Relaxed surfaces of Ba3LaO4 (C2/m)

Miller indices refer to the conventional cell with roughly a = 12.9 Å, b = 3.8 Å, c = 6.7 Å, beta = 100.7°. A slab's termination, or an adsorbate's site, needn't be the most stable one. Unless it was free, the lattice is the bulk crystal's, which may come from another functional.

A (100) slab (6 Ba, 2 La and 8 O atoms), relaxed in r2SCAN:
16
Lattice="3.8024 0 0 0 6.6847 0 0 0 28.3734" pbc="T T F"
Ba 0 4.065 8.064
O 1.901 5.002 9.486
O 0 2.545 10
Ba 0 0.063 10.726
La 1.901 3.339 11.226
O 1.901 1.167 12.43
O 0 4.434 12.545
Ba 1.901 5.677 14.109
Ba 0 2.183 14.264
O 1.901 3.427 15.828
O 0 0.009 15.944
La 0 4.521 17.147
Ba 1.901 1.113 17.647
O 1.901 5.316 18.374
O 0 2.859 18.888
Ba 1.901 3.796 20.31
